Relaxed structures from a DFT study of interstitial H in amorphous InGaZnO4 (cooled at 270 K/ps)

They can include metastable forms and reference structures, such as a clean host or a free molecule. Learned potentials proposed many of the starting structures, and made any amorphous part.

A periodic cell (24 Ga, 24 In, 96 O and 24 Zn atoms), relaxed in r2SCAN:
168
Lattice="12.9061 0 0 0 12.9061 0 0 0 12.9061" pbc="T T T"
Zn 2.779 3.064 0.146
Zn 5.543 2.996 0.234
O 2.49 7.241 0.173
O 1.934 12.306 0.187
Zn 6.449 7.347 0.412
O 4.178 1.575 0.574
O 6.173 12.145 0.599
O 10.037 4.222 0.812
Ga 10.629 10.396 0.75
O 11.296 12.075 0.86
O 7.333 2.743 0.997
O 12.091 6.088 1.02
In 1.22 5.949 1.17
Zn 10.411 2.321 1.258
O 8.872 10.483 1.292
In 7.968 4.697 1.428
O 11.572 9.01 1.438
Zn 0.792 2.213 1.666
O 5.006 7.376 1.693
In 3.225 8.513 1.655
O 1.535 9.999 1.68
O 1.8 4.034 1.802
O 9.489 0.83 2.139
O 3.959 12.21 2.224
Zn 10.966 5.253 2.339
O 8.17 7.508 2.26
Ga 4.143 1.276 2.437
Zn 7.678 1.339 2.35
O 11.987 1.759 2.36
Ga 8.213 9.309 2.522
In 1.849 12.045 2.467
Ga 11.149 0.029 2.591
Zn 5.929 11.871 2.569
O 2.175 1.262 2.722
O 1.505 7.415 2.834
O 6.534 10.05 2.914
In 0.112 9.021 2.971
O 4.278 3.058 3.091
O 6.552 5.209 3.138
O 12.67 11.756 3.099
O 5.917 0.843 3.203
O 9.153 4.991 3.241
Ga 5.107 6.424 3.237
Ga 2.805 4.138 3.416
O 3.731 8.862 3.716
O 12.136 4.843 3.823
Ga 7.856 6.553 3.826
Zn 5.933 3.511 3.933
O 3.544 5.785 3.935
O 11.655 7.668 3.901
O 9.427 9.796 3.904
O 7.733 2.523 4.007
Ga 5.488 9.169 4.16
O 6.189 7.472 4.39
Ga 9.04 3.668 4.619
O 2.048 12.2 4.592
O 10.594 12.5 4.585
O 1.719 3.402 4.657
O 7.569 12.253 4.722
Zn 1.983 1.466 4.754
Ga 10.267 8.421 4.819
In 12.526 3.128 4.939
Ga 12.361 6.286 4.897
In 2.464 7.66 4.907
Ga 9.179 11.349 4.934
O 0.856 9.267 5.041
O 9.036 7.119 5.105
In 12.807 12.204 5.12
Ga 6.856 1.187 5.17
O 10.499 2.733 5.159
O 5.275 10.308 5.596
O 0.149 1.244 5.714
O 5.814 2.834 5.764
O 1.076 6.336 5.802
Zn 10.074 1.052 5.948
In 3.627 12.137 5.865
O 8.39 4.653 6.038
O 5.503 0.143 6.122
Ga 6.695 11.413 6.234
O 11.053 9.207 6.31
O 11.306 6.242 6.417
O 8.47 10.596 6.496
O 2.792 1.234 6.582
O 8.134 1.369 6.575
Ga 12.88 9.641 6.615
Ga 9.491 5.987 6.674
Zn 4.548 1.939 6.836
O 0.217 3.665 6.964
Zn 6.652 4.127 6.971
O 3.249 7.994 6.989
O 12.754 11.429 7.008
O 5.775 5.828 7.071
Ga 1.3 5.115 7.183
O 3.097 11.136 7.493
O 10.131 12.847 7.578
O 3.009 4.766 7.694
O 8.834 7.399 7.706
In 4.535 9.63 7.681
In 1.182 1.796 7.893
Zn 7.025 6.937 7.904
In 9.614 9.404 7.857
O 6.103 10.989 7.947
Zn 11.954 7.154 7.997
Ga 8.617 0.788 8.25
O 0.365 8.774 8.222
In 4.218 6.453 8.26
Zn 11.811 3.931 8.489
O 10.07 4.944 8.458
O 12.138 1.904 8.702
O 4.53 2.297 8.716
O 0.177 5.683 8.653
O 5.626 8.137 8.704
Zn 2.198 8.551 8.727
In 11.91 12.614 8.675
O 7.123 3.826 8.823
Ga 3.484 3.72 9.202
Ga 8.877 3.739 9.184
O 10.833 8.117 9.236
O 1.229 0.007 9.328
O 10.954 10.765 9.282
Zn 2.846 11.755 9.342
O 7.244 0.121 9.366
O 9.395 2.01 9.357
O 8.331 9.874 9.548
Ga 6.933 11.208 9.514
O 1.841 3.025 9.59
O 3.3 9.838 9.647
Zn 9.557 6.691 9.753
O 2.719 6.976 9.805
O 7.588 6.508 9.911
O 4.581 4.997 10.038
In 5.525 1.173 10.097
In 12.362 9.431 10.18
Zn 11.032 1.962 10.473
In 0.879 6.281 10.491
In 6.794 8.316 10.552
Ga 9.702 10.547 10.639
In 6.648 4.763 10.75
O 11.719 3.825 10.838
O 4.077 12.739 10.751
O 11.714 0.137 10.874
O 6.054 10.424 10.912
O 8.779 4.074 11.055
Zn 0.698 3.375 11.155
Zn 4.206 9.307 11.209
O 6.377 2.565 11.346
O 0.731 10.735 11.267
In 0.821 0.145 11.443
O 0.061 7.885 11.411
O 10.284 6.376 11.559
O 5.089 7.622 11.648
O 8.831 11.818 11.578
In 3.704 6.055 11.803
Ga 10.372 4.589 11.901
O 1.553 4.996 11.925
O 10.703 9.63 11.894
Zn 8.178 2.349 12.03
O 9.984 1.852 12.279
Zn 10.297 12.888 12.33
O 1.118 2.049 12.535
O 7.587 8.677 12.462
In 11.361 7.638 12.747
In 7.35 10.727 12.693
O 4.184 4.301 12.809
O 6.899 5.502 12.783
Ga 1.714 10.449 12.758
O 3.549 10.077 12.861
In 4.17 12.356 12.868

A periodic cell (24 Ga, 1 H, 24 In, 96 O and 24 Zn atoms, charge +1), relaxed in r2SCAN:
169
Lattice="12.9061 0 0 0 12.9061 0 0 0 12.9061" pbc="T T T"
Zn 2.924 2.995 0.012
O 6.921 5.491 0.002
O 2.115 12.298 0.017
O 2.531 7.224 0.252
Zn 6.384 7.338 0.335
Zn 5.609 3.094 0.443
O 4.299 1.565 0.522
O 6.306 12.109 0.625
O 11.368 12.081 0.565
Ga 10.643 10.411 0.708
O 10.073 4.273 0.82
O 12.135 6.149 1.073
O 7.439 2.753 1.161
In 1.251 5.954 1.22
Zn 10.385 2.393 1.272
O 8.924 10.476 1.34
In 8.058 4.745 1.517
O 11.598 9.06 1.457
Zn 0.97 2.285 1.553
O 1.553 10.026 1.637
O 5.074 7.454 1.726
In 3.273 8.561 1.669
O 1.9 4.054 1.758
Ga 11.464 0.165 2.132
O 12.116 1.922 2.096
O 4.048 12.179 2.112
In 1.962 12.076 2.327
O 9.721 0.839 2.418
Ga 4.273 1.231 2.38
Zn 10.999 5.288 2.363
O 8.341 7.55 2.439
Zn 7.804 1.299 2.462
O 2.301 1.282 2.62
Ga 8.309 9.357 2.649
Zn 5.976 11.822 2.554
O 4.456 3.066 2.9
O 1.547 7.442 2.938
O 12.755 12.018 2.904
In 0.125 9.015 2.964
O 6.607 10.061 3.022
O 6 0.767 3.207
O 6.658 5.217 3.178
Ga 5.225 6.422 3.202
Ga 2.945 4.043 3.32
O 9.262 4.942 3.325
O 12.309 4.88 3.733
O 3.77 8.847 3.771
Zn 6.029 3.494 3.919
O 3.668 5.702 3.872
Ga 7.928 6.546 3.941
O 11.669 7.683 3.961
H 10.159 0.142 4.066
O 7.793 2.456 4.102
O 9.429 9.891 4.097
Ga 5.54 9.154 4.222
O 6.211 7.444 4.453
O 2.146 12.232 4.464
O 1.869 3.317 4.588
Zn 2.017 1.381 4.672
Ga 9.106 3.592 4.7
In 12.658 3.148 4.787
O 10.548 12.507 4.803
Ga 12.366 6.271 4.897
In 2.682 7.378 4.853
Ga 10.273 8.44 4.866
O 0.375 9.881 4.902
In 0.037 12.047 4.985
O 7.607 12.344 5.08
O 9.077 7.121 5.226
Ga 6.845 1.212 5.328
O 10.637 2.809 5.28
Ga 9.152 11.359 5.294
O 0.012 1.174 5.521
O 5.665 2.796 5.677
O 5.313 10.268 5.684
O 1.081 6.385 5.805
In 3.612 12.019 5.865
O 8.342 4.633 6.013
O 5.4 0.12 6.192
Zn 10.894 1.222 6.325
O 11.337 6.083 6.422
O 10.978 9.116 6.449
Ga 6.613 11.434 6.474
O 2.681 1.091 6.561
Ga 9.51 5.873 6.709
Ga 12.731 9.758 6.667
O 8.328 10.498 6.71
Zn 4.407 1.912 6.768
O 0.281 3.633 6.848
O 7.809 1.755 6.857
O 3.296 7.804 6.92
Zn 6.736 3.83 7.017
O 12.662 11.553 7.027
Ga 1.283 5.127 7.177
O 5.836 5.556 7.181
O 2.811 10.749 7.192
O 10.015 12.812 7.462
In 4.506 9.495 7.628
O 2.975 4.727 7.661
In 1.141 1.735 7.845
O 8.857 7.212 7.816
Zn 7.039 6.75 7.936
Zn 11.945 7.155 7.93
In 9.505 9.243 7.946
O 5.813 11.049 8.125
Ga 8.575 0.792 8.186
Zn 11.734 3.883 8.188
O 0.357 8.809 8.17
O 11.986 1.788 8.303
In 4.266 6.319 8.273
O 10.009 4.758 8.395
O 4.377 2.266 8.647
O 0.13 5.641 8.609
O 5.619 8.024 8.634
Zn 2.176 8.392 8.588
In 11.759 12.544 8.689
Zn 2.305 11.376 8.943
O 7.02 3.56 9.001
Ga 3.372 3.683 9.179
O 7.224 0.163 9.313
Ga 8.829 3.643 9.258
O 10.902 8.021 9.264
O 10.873 10.718 9.323
O 1.198 12.866 9.269
O 9.406 1.922 9.398
O 1.715 2.981 9.528
O 3.239 9.78 9.546
O 8.373 9.453 9.661
In 5.919 1.719 9.845
Zn 9.506 6.723 9.826
O 2.671 6.91 9.755
Ga 6.026 11.704 9.807
O 7.541 6.418 9.962
O 4.511 4.899 10.057
In 12.322 9.4 10.194
Zn 11.01 2.033 10.471
In 0.795 6.265 10.45
In 6.78 8.327 10.481
Ga 9.572 10.373 10.641
O 4.85 12.867 10.698
O 11.754 0.255 10.775
O 11.734 3.784 10.888
In 6.61 4.802 10.898
O 5.965 10.312 10.989
O 8.813 4.074 11.089
Zn 4.157 9.222 11.143
Zn 0.706 3.386 11.166
O 0.744 10.738 11.212
In 0.851 0.121 11.389
O 0.12 7.899 11.438
O 6.413 2.731 11.546
O 10.345 6.383 11.565
O 5.072 7.53 11.572
O 8.805 11.712 11.566
In 3.62 6.026 11.772
Ga 10.4 4.607 11.905
O 1.55 5.021 11.89
O 10.708 9.579 11.899
Zn 10.238 12.854 12.084
Zn 8.192 2.401 12.172
O 9.961 1.8 12.356
O 1.26 2.019 12.437
O 7.59 8.601 12.451
Ga 1.783 10.436 12.685
In 7.371 10.621 12.714
O 4.228 4.339 12.838
In 11.402 7.658 12.769
O 3.579 9.994 12.817
In 4.379 12.413 12.751

A periodic cell (24 Ga, 1 H, 24 In, 96 O and 24 Zn atoms, charge +1), relaxed in HSE06:
169
Lattice="12.9061 0 0 0 12.9061 0 0 0 12.9061" pbc="T T T"
Zn 2.932 2.986 0.022
O 2.139 12.294 0.007
O 2.533 7.209 0.268
Zn 6.379 7.323 0.33
Zn 5.621 3.1 0.404
O 4.315 1.574 0.532
O 11.341 12.045 0.587
O 6.286 12.073 0.615
Ga 10.63 10.376 0.71
O 10.063 4.27 0.817
O 7.447 2.76 1.144
O 12.15 6.14 1.076
Zn 10.376 2.374 1.24
In 1.256 5.949 1.222
O 8.91 10.429 1.329
O 11.621 9.046 1.448
In 8.053 4.746 1.511
Zn 0.965 2.282 1.556
O 5.061 7.437 1.723
In 3.274 8.55 1.671
O 1.561 10.036 1.657
O 1.89 4.06 1.768
O 12.102 1.895 2.014
Ga 11.466 0.155 2.127
O 4.037 12.193 2.103
In 1.968 12.082 2.335
O 9.715 0.813 2.419
Ga 4.268 1.234 2.385
Zn 11.007 5.261 2.36
O 8.303 7.514 2.416
Zn 7.799 1.314 2.457
Zn 5.958 11.812 2.544
O 2.294 1.276 2.623
Ga 8.266 9.316 2.623
O 4.425 3.05 2.939
O 1.542 7.444 2.945
O 12.767 12.03 2.911
In 0.133 9.014 2.968
O 6.586 10.046 3.026
O 5.995 0.767 3.19
O 6.645 5.205 3.176
Ga 5.221 6.415 3.199
Ga 2.924 4.039 3.332
O 9.241 4.931 3.31
O 12.277 4.875 3.772
O 3.772 8.815 3.77
Zn 6.012 3.484 3.926
O 3.663 5.695 3.872
Ga 7.919 6.529 3.934
H 10.06 0.071 3.955
O 11.684 7.701 3.976
O 7.78 2.451 4.104
O 9.376 9.834 4.08
Ga 5.533 9.14 4.234
O 6.21 7.433 4.445
O 2.155 12.245 4.475
O 1.834 3.318 4.587
Zn 1.966 1.39 4.683
Ga 9.084 3.6 4.693
O 10.445 12.471 4.723
In 12.64 3.175 4.863
Ga 12.376 6.286 4.903
In 2.688 7.36 4.852
Ga 10.266 8.422 4.868
O 0.352 9.889 4.909
In 0.065 12.034 4.982
O 7.552 12.318 5.06
O 9.084 7.093 5.206
Ga 9.079 11.302 5.23
Ga 6.836 1.206 5.328
O 10.612 2.82 5.266
O 12.837 1.158 5.439
O 5.674 2.794 5.696
O 5.313 10.247 5.698
O 1.097 6.364 5.801
In 3.585 12.048 5.897
O 8.347 4.637 6.018
Zn 10.79 1.116 6.106
O 5.369 0.124 6.18
O 11.344 6.127 6.424
O 10.943 9.159 6.433
Ga 6.589 11.435 6.472
O 2.644 1.117 6.587
Ga 9.526 5.867 6.716
Ga 12.694 9.778 6.675
O 8.319 10.521 6.717
O 7.829 1.708 6.834
Zn 4.395 1.915 6.773
O 0.305 3.617 6.889
O 3.303 7.82 6.911
Zn 6.725 3.866 7.013
O 12.667 11.575 7.025
Ga 1.292 5.127 7.193
O 5.831 5.586 7.2
O 2.825 10.764 7.207
O 10.068 12.867 7.466
In 4.51 9.51 7.632
O 2.987 4.751 7.681
O 8.865 7.217 7.798
Zn 7.043 6.782 7.939
In 9.492 9.246 7.935
In 1.206 1.757 7.97
Zn 11.948 7.148 7.962
O 5.794 11.081 8.124
Ga 8.605 0.805 8.187
Zn 11.753 3.842 8.234
O 0.345 8.827 8.165
In 4.269 6.353 8.275
O 10.035 4.744 8.37
O 12.096 1.828 8.494
O 4.408 2.293 8.649
O 0.154 5.653 8.624
O 5.622 8.049 8.633
Zn 2.171 8.406 8.558
In 11.774 12.584 8.684
O 7.052 3.566 8.982
Zn 2.335 11.379 8.967
Ga 8.857 3.65 9.248
Ga 3.427 3.721 9.191
O 7.244 0.173 9.308
O 10.895 8.051 9.259
O 10.893 10.742 9.328
O 1.252 12.873 9.314
O 9.427 1.934 9.397
O 3.245 9.773 9.541
O 1.791 3.018 9.584
O 2.69 6.932 9.74
O 8.393 9.433 9.664
In 5.948 1.725 9.827
Ga 6.038 11.721 9.806
Zn 9.498 6.786 9.863
O 7.547 6.447 9.964
O 4.547 4.935 10.068
In 12.323 9.416 10.196
In 0.845 6.28 10.445
Zn 11.042 2.019 10.48
In 6.771 8.341 10.482
Ga 9.593 10.363 10.632
O 4.88 12.887 10.706
O 11.771 0.223 10.795
O 11.742 3.783 10.929
In 6.64 4.817 10.877
O 5.972 10.321 10.97
O 8.827 4.091 11.073
Zn 4.155 9.222 11.147
Zn 0.717 3.401 11.192
O 0.747 10.725 11.237
In 0.853 0.109 11.407
O 0.112 7.892 11.404
O 6.423 2.753 11.511
O 10.343 6.396 11.589
O 5.071 7.529 11.566
O 8.815 11.686 11.565
In 3.642 6.025 11.796
Ga 10.404 4.619 11.909
O 1.567 5.042 11.886
O 10.713 9.562 11.898
Zn 10.249 12.834 12.088
Zn 8.2 2.423 12.153
O 9.947 1.777 12.339
O 1.274 2.012 12.437
O 7.559 8.609 12.443
Ga 1.791 10.437 12.704
In 7.374 10.621 12.696
In 4.386 12.445 12.75
O 4.223 4.339 12.843
In 11.439 7.648 12.765
O 3.565 9.957 12.829
O 6.926 5.476 12.896

A periodic cell (24 Ga, 1 H, 24 In, 96 O and 24 Zn atoms, charge +1), relaxed in r2SCAN:
169
Lattice="12.9061 0 0 0 12.9061 0 0 0 12.9061" pbc="T T T"
O 4.147 4.353 0.021
O 6.874 5.481 0
O 2.132 12.329 0.016
Zn 2.811 3.026 0.157
O 2.503 7.233 0.284
Zn 5.571 3.131 0.412
Zn 6.323 7.323 0.358
O 4.26 1.612 0.559
O 6.296 12.177 0.629
O 10.061 4.327 0.801
Ga 10.659 10.454 0.766
O 11.259 12.167 0.8
Zn 10.703 2.519 1.036
O 7.406 2.771 1.147
O 12.126 6.161 1.105
In 1.24 5.962 1.265
O 8.892 10.372 1.255
In 8.037 4.778 1.522
O 11.612 9.098 1.508
Zn 0.808 2.21 1.667
In 3.262 8.566 1.698
O 1.575 10.032 1.652
O 1.792 4.023 1.819
O 5.027 7.414 1.754
O 4.026 12.211 2.116
O 11.892 1.837 2.299
Ga 4.217 1.248 2.412
Zn 7.737 1.274 2.359
Zn 10.986 5.333 2.401
O 8.259 7.405 2.372
In 1.945 12.077 2.381
Ga 8.225 9.21 2.487
Zn 5.936 11.818 2.545
O 9.265 0.07 2.591
Ga 11.243 0.054 2.556
O 2.231 1.293 2.639
O 6.569 10.017 2.923
O 4.379 3.045 3.016
O 1.526 7.465 2.973
In 0.137 9.083 3.019
O 12.809 11.978 2.963
O 5.953 0.773 3.249
O 6.626 5.175 3.198
Ga 5.203 6.387 3.229
O 9.245 4.972 3.319
Ga 2.873 4.056 3.374
O 12.241 4.857 3.807
O 3.775 8.862 3.799
Zn 6.02 3.45 3.915
O 3.628 5.709 3.902
O 9.347 9.898 3.905
O 7.816 2.449 4.016
Ga 7.921 6.506 3.98
O 11.651 7.741 3.982
Ga 9.163 11.777 4.058
Ga 5.56 9.139 4.203
O 6.215 7.423 4.448
O 2.21 12.256 4.505
O 1.814 3.345 4.647
O 10.794 12.518 4.603
Zn 2.027 1.405 4.726
Ga 9.084 3.62 4.667
Ga 10.242 8.561 4.845
In 12.595 3.107 4.896
Ga 12.347 6.308 4.9
In 2.659 7.412 4.879
O 0.447 9.881 4.963
O 7.652 12.261 4.958
In 0.05 12.084 5.074
Ga 6.902 1.17 5.233
O 10.566 2.742 5.232
O 9.069 7.211 5.21
O 0.2 1.196 5.64
O 5.825 2.79 5.741
O 5.452 10.231 5.687
O 1.065 6.396 5.824
Zn 10.152 0.997 5.939
O 8.307 4.727 5.932
In 3.691 12.104 5.888
O 5.542 0.122 6.196
O 11.33 6.112 6.427
O 10.974 9.159 6.438
Ga 6.72 11.43 6.444
O 2.793 1.131 6.604
O 8.198 1.531 6.605
Ga 9.512 5.916 6.707
Ga 12.734 9.762 6.693
Zn 4.487 1.971 6.777
O 0.273 3.633 6.901
O 3.29 7.84 6.939
Zn 6.706 4.017 6.996
O 8.427 10.71 7.003
H 9.078 11.466 7.047
O 12.753 11.543 7.122
Ga 1.273 5.134 7.191
O 5.807 5.687 7.176
O 2.885 10.811 7.184
In 4.524 9.527 7.604
O 10.024 12.757 7.551
O 2.97 4.76 7.693
In 1.145 1.737 7.838
O 8.863 7.248 7.821
Zn 7.033 6.856 7.946
Zn 11.967 7.119 7.953
In 9.604 9.236 8.008
O 5.837 11.068 8.098
Zn 11.704 3.812 8.187
O 0.359 8.802 8.19
Ga 8.603 0.81 8.252
O 10.001 4.696 8.284
In 4.241 6.368 8.32
O 12.069 1.861 8.597
O 4.399 2.33 8.646
O 0.142 5.629 8.641
Zn 2.18 8.424 8.601
O 5.604 8.076 8.666
In 11.789 12.593 8.695
O 7.05 3.544 8.905
Zn 2.3 11.41 8.915
Ga 3.363 3.711 9.209
Ga 8.846 3.669 9.244
O 7.17 0.225 9.254
O 10.962 8.004 9.291
O 10.886 10.72 9.335
O 1.21 12.889 9.302
O 9.383 1.937 9.474
O 3.23 9.817 9.543
O 1.744 2.97 9.586
O 2.669 6.944 9.787
O 8.52 9.247 9.807
Ga 5.981 11.75 9.768
In 5.896 1.759 9.865
O 7.505 6.468 9.963
Zn 9.414 6.985 9.962
O 4.519 4.923 10.088
In 12.358 9.422 10.213
Zn 11.071 2.033 10.463
In 0.798 6.276 10.47
In 6.722 8.366 10.525
O 4.845 0.006 10.703
Ga 9.614 10.397 10.685
O 11.726 0.209 10.851
In 6.614 4.843 10.878
O 11.704 3.814 10.993
O 5.97 10.365 10.959
O 8.798 4.131 11.067
Zn 4.11 9.239 11.146
Zn 0.696 3.395 11.184
O 0.751 10.753 11.251
In 0.834 0.139 11.418
O 6.414 2.793 11.531
O 0.123 7.905 11.462
O 8.796 11.752 11.535
O 5.021 7.549 11.588
O 10.248 6.508 11.66
In 3.601 6.025 11.818
Ga 10.364 4.723 11.888
O 1.54 5.028 11.917
O 10.776 9.653 11.943
Zn 8.195 2.468 12.181
Zn 10.252 12.834 12.185
O 9.926 1.786 12.403
O 7.477 8.636 12.508
O 1.118 2.041 12.55
Ga 1.805 10.465 12.712
In 7.343 10.682 12.686
In 11.436 7.711 12.823
O 3.597 10.01 12.834
In 4.358 12.466 12.762

A periodic cell (24 Ga, 1 H, 24 In, 96 O and 24 Zn atoms, charge +1), relaxed in HSE06:
169
Lattice="12.9061 0 0 0 12.9061 0 0 0 12.9061" pbc="T T T"
O 4.155 4.351 0.041
Zn 2.816 3.025 0.169
O 2.501 7.192 0.31
Zn 6.321 7.307 0.347
Zn 5.585 3.13 0.393
O 4.274 1.619 0.566
O 6.265 12.132 0.609
O 10.06 4.332 0.787
Ga 10.646 10.421 0.772
O 11.237 12.131 0.811
Zn 10.696 2.523 0.992
O 7.424 2.765 1.136
O 12.143 6.156 1.111
O 8.88 10.342 1.247
In 1.242 5.957 1.304
In 8.037 4.764 1.514
O 11.633 9.084 1.504
Zn 0.802 2.188 1.654
O 5.021 7.405 1.744
In 3.26 8.554 1.691
O 1.575 10.047 1.675
O 1.789 4.022 1.819
O 4.011 12.217 2.105
O 11.877 1.828 2.248
Ga 4.22 1.242 2.413
Zn 7.733 1.273 2.371
Zn 10.99 5.32 2.402
O 8.252 7.412 2.372
In 1.95 12.077 2.406
Ga 11.235 0.057 2.542
Ga 8.212 9.211 2.5
Zn 5.914 11.8 2.526
O 9.262 0.059 2.595
O 2.234 1.288 2.631
O 6.561 10.009 2.941
O 4.367 3.023 3.047
O 1.523 7.466 2.985
In 0.143 9.077 3.028
O 12.819 12.036 2.965
O 5.955 0.76 3.232
O 6.624 5.163 3.182
Ga 5.205 6.377 3.211
O 9.232 4.958 3.304
Ga 2.868 4.042 3.374
O 12.221 4.863 3.835
O 3.784 8.827 3.793
Zn 6.016 3.444 3.923
O 3.63 5.698 3.884
O 9.342 9.899 3.908
O 7.812 2.442 4.026
Ga 7.922 6.5 3.964
O 11.662 7.755 4.001
Ga 9.162 11.776 4.061
Ga 5.562 9.115 4.213
O 6.216 7.4 4.433
O 2.207 12.271 4.518
O 1.79 3.35 4.635
O 10.786 12.52 4.602
Zn 2.004 1.416 4.724
Ga 9.079 3.619 4.665
Ga 10.238 8.561 4.848
In 12.586 3.126 4.932
Ga 12.351 6.32 4.912
In 2.68 7.384 4.875
O 0.392 9.923 4.952
O 7.658 12.258 4.973
In 0.029 12.108 5.068
Ga 6.902 1.164 5.243
O 10.561 2.739 5.221
O 9.077 7.199 5.19
O 0.192 1.211 5.639
O 5.49 10.177 5.709
O 5.832 2.785 5.751
O 1.077 6.393 5.819
Zn 10.14 0.993 5.94
O 8.321 4.725 5.934
In 3.658 12.144 5.918
O 5.523 0.109 6.166
O 11.334 6.14 6.435
O 10.949 9.177 6.439
Ga 6.713 11.419 6.438
O 2.783 1.154 6.616
O 8.192 1.515 6.611
Ga 9.519 5.921 6.705
Ga 12.7 9.79 6.689
Zn 4.49 1.977 6.788
O 0.278 3.644 6.92
O 3.306 7.848 6.923
Zn 6.706 4.034 6.995
O 8.417 10.721 7.044
H 9.064 11.473 7.085
O 12.736 11.567 7.117
Ga 1.275 5.147 7.203
O 5.803 5.697 7.202
O 2.899 10.813 7.18
In 4.536 9.537 7.6
O 10.019 12.762 7.569
O 2.971 4.783 7.704
O 8.861 7.255 7.805
In 1.146 1.741 7.855
Zn 7.031 6.875 7.957
Zn 11.968 7.128 7.972
In 9.594 9.231 8.01
O 5.812 11.105 8.092
Zn 11.711 3.804 8.207
O 0.349 8.832 8.18
Ga 8.6 0.813 8.26
O 10.011 4.69 8.271
In 4.241 6.386 8.327
O 12.082 1.85 8.602
Zn 2.179 8.443 8.553
O 4.42 2.352 8.652
O 0.163 5.656 8.654
O 5.6 8.093 8.668
In 11.781 12.596 8.699
O 7.06 3.56 8.907
Zn 2.312 11.413 8.913
Ga 3.373 3.726 9.204
Ga 8.853 3.681 9.236
O 7.171 0.237 9.269
O 10.956 8.026 9.29
O 1.225 12.89 9.307
O 10.892 10.723 9.35
O 9.387 1.952 9.457
O 3.23 9.819 9.529
O 1.761 2.97 9.568
O 2.687 6.981 9.763
O 8.529 9.219 9.818
Ga 5.976 11.759 9.767
In 5.902 1.765 9.865
O 7.502 6.484 9.973
Zn 9.404 7.034 9.999
O 4.517 4.93 10.098
In 12.359 9.427 10.213
Zn 11.055 2.02 10.477
In 0.853 6.3 10.463
In 6.704 8.373 10.524
O 4.854 0.022 10.706
Ga 9.625 10.369 10.691
O 11.744 0.204 10.85
In 6.622 4.851 10.862
O 5.969 10.367 10.942
O 11.706 3.796 11.007
O 8.809 4.142 11.056
Zn 4.085 9.215 11.136
Zn 0.708 3.395 11.172
O 0.736 10.747 11.275
In 0.847 0.128 11.406
O 0.125 7.902 11.439
O 6.419 2.809 11.511
O 8.808 11.718 11.542
O 5.013 7.53 11.578
O 10.273 6.514 11.669
In 3.614 6.006 11.845
Ga 10.371 4.731 11.877
O 1.572 5.024 11.873
O 10.779 9.627 11.95
Zn 8.201 2.484 12.165
Zn 10.266 12.811 12.184
O 9.917 1.762 12.378
O 1.134 2.031 12.533
O 7.451 8.638 12.492
Ga 1.801 10.468 12.728
In 7.342 10.671 12.671
In 11.474 7.701 12.821
O 3.559 9.939 12.838
In 4.357 12.502 12.753
O 6.887 5.465 12.896
O 2.163 12.323 12.888
